Relaxed surfaces of MnNi3 (Pm-3m)

Miller indices refer to the conventional cell with roughly a = 3.6 Å. A slab's termination, or an adsorbate's site, needn't be the most stable one. Unless it was free, the lattice is the bulk crystal's, which may come from another functional.

A (111) slab with H added as an adsorbate (HMn15Ni45, net moment 86.3 μB), relaxed in r2SCAN with the first 36 atoms held:
61
Lattice="7.5276 4.3461 0 0 8.6921 0 0 0 22.475" pbc="T T F"
Mn 0 0 5.818
Mn 2.509 4.346 5.818
Mn 5.018 8.692 5.818
Ni 1.263 2.168 5.953
Ni 3.756 2.168 5.953
Ni 0 4.355 5.953
Ni 5.018 4.355 5.953
Ni 1.247 6.514 5.953
Ni 3.772 6.514 5.953
Ni 6.265 6.514 5.953
Ni 2.509 8.701 5.953
Ni 6.281 10.861 5.953
Ni 1.244 0.718 7.934
Ni 2.509 2.91 7.934
Ni 1.265 5.064 7.934
Ni 3.753 5.064 7.934
Ni 6.284 5.064 7.934
Ni 0 7.256 7.934
Ni 5.018 7.256 7.934
Ni 3.775 9.41 7.934
Ni 6.262 9.41 7.934
Mn 0 2.897 7.954
Mn 5.018 2.897 7.954
Mn 2.509 7.243 7.954
Ni 0 1.449 9.988
Mn 2.509 1.449 9.988
Ni 1.255 3.622 9.988
Ni 3.764 3.622 9.988
Ni 6.273 3.622 9.988
Mn 0 5.795 9.988
Ni 2.509 5.795 9.988
Mn 5.018 5.795 9.988
Ni 1.255 7.968 9.988
Ni 3.764 7.968 9.988
Ni 6.273 7.968 9.988
Ni 5.018 10.141 9.988
Mn 0 0 12.016
Ni 1.245 2.178 12.042
Ni 3.775 2.18 12.035
Ni 0 4.333 12.035
Mn 2.509 4.346 12.015
Ni 5.019 4.335 12.042
Ni 1.264 6.525 12.042
Ni 3.752 6.526 12.035
Ni 6.283 6.525 12.042
Ni 2.509 8.681 12.042
Mn 5.018 8.692 12.015
Ni 6.263 10.871 12.042
Ni 2.509 2.885 14.011
Ni 1.244 5.077 14.011
Ni 3.775 5.076 14.011
Ni 5.019 7.231 14.011
Ni 3.752 9.422 14.011
Ni 6.284 9.423 14.011
Ni 1.254 0.724 14.052
Ni 6.274 5.07 14.052
Ni 0 7.244 14.052
Mn 0 2.904 14.153
Mn 5.013 2.894 14.153
Mn 2.515 7.24 14.153
H 0 0 14.951

A (111) slab with H added as an adsorbate (HMn15Ni45, net moment 86.6 μB), relaxed in r2SCAN with the first 36 atoms held:
61
Lattice="7.5276 4.3461 0 0 8.6921 0 0 0 22.475" pbc="T T F"
Mn 0 0 5.818
Mn 2.509 4.346 5.818
Mn 5.018 8.692 5.818
Ni 1.263 2.168 5.953
Ni 3.756 2.168 5.953
Ni 0 4.355 5.953
Ni 5.018 4.355 5.953
Ni 1.247 6.514 5.953
Ni 3.772 6.514 5.953
Ni 6.265 6.514 5.953
Ni 2.509 8.701 5.953
Ni 6.281 10.861 5.953
Ni 1.244 0.718 7.934
Ni 2.509 2.91 7.934
Ni 1.265 5.064 7.934
Ni 3.753 5.064 7.934
Ni 6.284 5.064 7.934
Ni 0 7.256 7.934
Ni 5.018 7.256 7.934
Ni 3.775 9.41 7.934
Ni 6.262 9.41 7.934
Mn 0 2.897 7.954
Mn 5.018 2.897 7.954
Mn 2.509 7.243 7.954
Ni 0 1.449 9.988
Mn 2.509 1.449 9.988
Ni 1.255 3.622 9.988
Ni 3.764 3.622 9.988
Ni 6.273 3.622 9.988
Mn 0 5.795 9.988
Ni 2.509 5.795 9.988
Mn 5.018 5.795 9.988
Ni 1.255 7.968 9.988
Ni 3.764 7.968 9.988
Ni 6.273 7.968 9.988
Ni 5.018 10.141 9.988
Mn 0 -0.001 12.017
Ni 1.246 2.179 12.04
Ni 3.776 2.179 12.038
Ni 0 4.331 12.044
Mn 2.51 4.347 12.018
Ni 1.266 6.525 12.039
Ni 3.752 6.525 12.038
Ni 6.282 6.525 12.04
Mn 5.017 8.693 12.018
Ni 6.262 10.871 12.039
Ni 5.023 4.336 12.05
Ni 2.504 8.682 12.05
Ni 2.519 2.891 14.013
Ni 1.248 5.07 14.018
Ni 3.78 5.081 14.017
Ni 0 7.222 14.017
Ni 5.008 7.237 14.013
Ni 3.748 9.427 14.017
Ni 6.28 9.416 14.018
Ni 6.274 5.063 14.056
Ni 1.254 9.409 14.056
Mn 0 2.901 14.151
Mn 2.505 7.238 14.155
Mn 5.023 11.584 14.155
H 0 1.198 15.045

A (111) slab with H added as an adsorbate (HMn15Ni45, net moment 86.7 μB), relaxed in r2SCAN with the first 36 atoms held:
61
Lattice="7.5276 4.3461 0 0 8.6921 0 0 0 22.475" pbc="T T F"
Mn 0 0 5.818
Mn 2.509 4.346 5.818
Mn 5.018 8.692 5.818
Ni 1.263 2.168 5.953
Ni 3.756 2.168 5.953
Ni 0 4.355 5.953
Ni 5.018 4.355 5.953
Ni 1.247 6.514 5.953
Ni 3.772 6.514 5.953
Ni 6.265 6.514 5.953
Ni 2.509 8.701 5.953
Ni 6.281 10.861 5.953
Ni 1.244 0.718 7.934
Ni 2.509 2.91 7.934
Ni 1.265 5.064 7.934
Ni 3.753 5.064 7.934
Ni 6.284 5.064 7.934
Ni 0 7.256 7.934
Ni 5.018 7.256 7.934
Ni 3.775 9.41 7.934
Ni 6.262 9.41 7.934
Mn 0 2.897 7.954
Mn 5.018 2.897 7.954
Mn 2.509 7.243 7.954
Ni 0 1.449 9.988
Mn 2.509 1.449 9.988
Ni 1.255 3.622 9.988
Ni 3.764 3.622 9.988
Ni 6.273 3.622 9.988
Mn 0 5.795 9.988
Ni 2.509 5.795 9.988
Mn 5.018 5.795 9.988
Ni 1.255 7.968 9.988
Ni 3.764 7.968 9.988
Ni 6.273 7.968 9.988
Ni 5.018 10.141 9.988
Ni 1.245 2.183 12.037
Ni 0.002 4.337 12.037
Mn 2.516 4.35 12.021
Ni 5.018 4.342 12.04
Mn 7.521 4.35 12.021
Ni 1.264 6.529 12.037
Ni 3.751 6.524 12.047
Ni 6.286 6.524 12.047
Ni 2.507 8.683 12.037
Mn 5.018 8.689 12.026
Ni 3.777 10.87 12.039
Ni 6.26 10.87 12.039
Ni 1.251 0.727 14.009
Ni 2.498 2.881 14.017
Ni 1.258 5.073 14.009
Ni 0.011 7.227 14.017
Ni 5.018 7.245 14.031
Ni 3.755 9.425 14.021
Ni 6.282 9.425 14.021
Ni 3.769 5.072 14.07
Ni 6.268 5.072 14.07
Mn 0.001 2.904 14.151
Mn 2.508 7.25 14.151
Mn 5.018 11.588 14.152
H 5.018 4.602 15.064

A (111) slab with Cl added as an adsorbate (ClMn15Ni45, net moment 86.6 μB), relaxed in r2SCAN with the first 36 atoms held:
61
Lattice="7.5276 4.3461 0 0 8.6921 0 0 0 22.475" pbc="T T F"
Mn 0 0 5.818
Mn 2.509 4.346 5.818
Mn 5.018 8.692 5.818
Ni 1.263 2.168 5.953
Ni 3.756 2.168 5.953
Ni 0 4.355 5.953
Ni 5.018 4.355 5.953
Ni 1.247 6.514 5.953
Ni 3.772 6.514 5.953
Ni 6.265 6.514 5.953
Ni 2.509 8.701 5.953
Ni 6.281 10.861 5.953
Ni 1.244 0.718 7.934
Ni 2.509 2.91 7.934
Ni 1.265 5.064 7.934
Ni 3.753 5.064 7.934
Ni 6.284 5.064 7.934
Ni 0 7.256 7.934
Ni 5.018 7.256 7.934
Ni 3.775 9.41 7.934
Ni 6.262 9.41 7.934
Mn 0 2.897 7.954
Mn 5.018 2.897 7.954
Mn 2.509 7.243 7.954
Ni 0 1.449 9.988
Mn 2.509 1.449 9.988
Ni 1.255 3.622 9.988
Ni 3.764 3.622 9.988
Ni 6.273 3.622 9.988
Mn 0 5.795 9.988
Ni 2.509 5.795 9.988
Mn 5.018 5.795 9.988
Ni 1.255 7.968 9.988
Ni 3.764 7.968 9.988
Ni 6.273 7.968 9.988
Ni 5.018 10.141 9.988
Ni 3.771 2.186 12.048
Ni 0.001 4.333 12.032
Mn 2.511 4.345 12.029
Ni 5.011 4.333 12.048
Mn 7.525 4.349 12.013
Ni 1.267 6.525 12.032
Ni 6.282 6.528 12.034
Ni 2.506 8.68 12.034
Mn 5.014 8.693 12.013
Ni 6.255 10.876 12.047
Ni 1.255 2.187 12.055
Ni 3.752 6.512 12.055
Ni 1.216 5.093 13.999
Ni 6.283 5.088 14.002
Ni 5.027 7.238 14.018
Ni 1.264 9.412 14.018
Ni 3.753 9.399 14.002
Ni 6.274 9.419 14.01
Ni 7.526 11.588 14.01
Ni 2.471 2.881 14.07
Ni 3.759 5.112 14.07
Mn 2.502 7.248 14.146
Mn 7.52 7.247 14.146
Mn 5.041 11.577 14.17
Cl 3.625 3.702 15.912

A (111) slab with Cl added as an adsorbate (ClMn15Ni45, net moment 86.7 μB), relaxed in r2SCAN with the first 36 atoms held:
61
Lattice="7.5276 4.3461 0 0 8.6921 0 0 0 22.475" pbc="T T F"
Mn 0 0 5.818
Mn 2.509 4.346 5.818
Mn 5.018 8.692 5.818
Ni 1.263 2.168 5.953
Ni 3.756 2.168 5.953
Ni 0 4.355 5.953
Ni 5.018 4.355 5.953
Ni 1.247 6.514 5.953
Ni 3.772 6.514 5.953
Ni 6.265 6.514 5.953
Ni 2.509 8.701 5.953
Ni 6.281 10.861 5.953
Ni 1.244 0.718 7.934
Ni 2.509 2.91 7.934
Ni 1.265 5.064 7.934
Ni 3.753 5.064 7.934
Ni 6.284 5.064 7.934
Ni 0 7.256 7.934
Ni 5.018 7.256 7.934
Ni 3.775 9.41 7.934
Ni 6.262 9.41 7.934
Mn 0 2.897 7.954
Mn 5.018 2.897 7.954
Mn 2.509 7.243 7.954
Ni 0 1.449 9.988
Mn 2.509 1.449 9.988
Ni 1.255 3.622 9.988
Ni 3.764 3.622 9.988
Ni 6.273 3.622 9.988
Mn 0 5.795 9.988
Ni 2.509 5.795 9.988
Mn 5.018 5.795 9.988
Ni 1.255 7.968 9.988
Ni 3.764 7.968 9.988
Ni 6.273 7.968 9.988
Ni 5.018 10.141 9.988
Ni 1.24 2.182 12.039
Ni 3.77 2.182 12.033
Ni 0 4.34 12.048
Ni 5.015 4.334 12.033
Mn 2.499 4.356 12.028
Ni 3.757 6.528 12.033
Ni 6.288 6.528 12.039
Mn 0 8.689 12.015
Ni 2.513 8.68 12.033
Mn 5.029 8.702 12.028
Ni 1.27 6.517 12.05
Ni 6.257 10.863 12.05
Ni 1.265 0.73 14.009
Ni 2.529 2.882 14.004
Ni 3.775 5.073 14.012
Ni 6.263 5.076 14.009
Ni 4.998 7.228 14.004
Ni 0 7.27 14.008
Ni 3.753 9.42 14.012
Mn 5.017 2.905 14.144
Ni 1.257 5.104 14.082
Mn 2.511 7.251 14.144
Ni 6.271 9.45 14.082
Mn 0 2.876 14.162
Cl 0 4.496 15.946

A (111) slab with Cl added as an adsorbate (ClMn15Ni45, net moment 86.6 μB), relaxed in r2SCAN with the first 36 atoms held:
61
Lattice="7.5276 4.3461 0 0 8.6921 0 0 0 22.475" pbc="T T F"
Mn 0 0 5.818
Mn 2.509 4.346 5.818
Mn 5.018 8.692 5.818
Ni 1.263 2.168 5.953
Ni 3.756 2.168 5.953
Ni 0 4.355 5.953
Ni 5.018 4.355 5.953
Ni 1.247 6.514 5.953
Ni 3.772 6.514 5.953
Ni 6.265 6.514 5.953
Ni 2.509 8.701 5.953
Ni 6.281 10.861 5.953
Ni 1.244 0.718 7.934
Ni 2.509 2.91 7.934
Ni 1.265 5.064 7.934
Ni 3.753 5.064 7.934
Ni 6.284 5.064 7.934
Ni 0 7.256 7.934
Ni 5.018 7.256 7.934
Ni 3.775 9.41 7.934
Ni 6.262 9.41 7.934
Mn 0 2.897 7.954
Mn 5.018 2.897 7.954
Mn 2.509 7.243 7.954
Ni 0 1.449 9.988
Mn 2.509 1.449 9.988
Ni 1.255 3.622 9.988
Ni 3.764 3.622 9.988
Ni 6.273 3.622 9.988
Mn 0 5.795 9.988
Ni 2.509 5.795 9.988
Mn 5.018 5.795 9.988
Ni 1.255 7.968 9.988
Ni 3.764 7.968 9.988
Ni 6.273 7.968 9.988
Ni 5.018 10.141 9.988
Ni 1.243 2.177 12.031
Ni 3.773 2.181 12.031
Ni 5.016 4.334 12.031
Mn 2.5 4.351 12.032
Ni 3.755 6.527 12.031
Ni 6.284 6.523 12.031
Mn 0 8.682 12.032
Ni 2.511 8.68 12.031
Mn 5.027 8.697 12.032
Ni 0 4.34 12.051
Ni 1.26 6.522 12.051
Ni 6.268 10.868 12.051
Ni 1.266 0.736 14.012
Ni 2.513 2.882 14.012
Ni 3.779 5.075 14.012
Ni 6.262 5.082 14.012
Ni 5.014 7.228 14.012
Ni 3.748 9.421 14.012
Mn 0 2.877 14.13
Mn 5.001 2.907 14.13
Ni 1.268 5.063 14.076
Ni 0 7.258 14.076
Mn 2.527 7.253 14.13
Ni 6.26 9.409 14.076
Cl 0 5.795 15.862
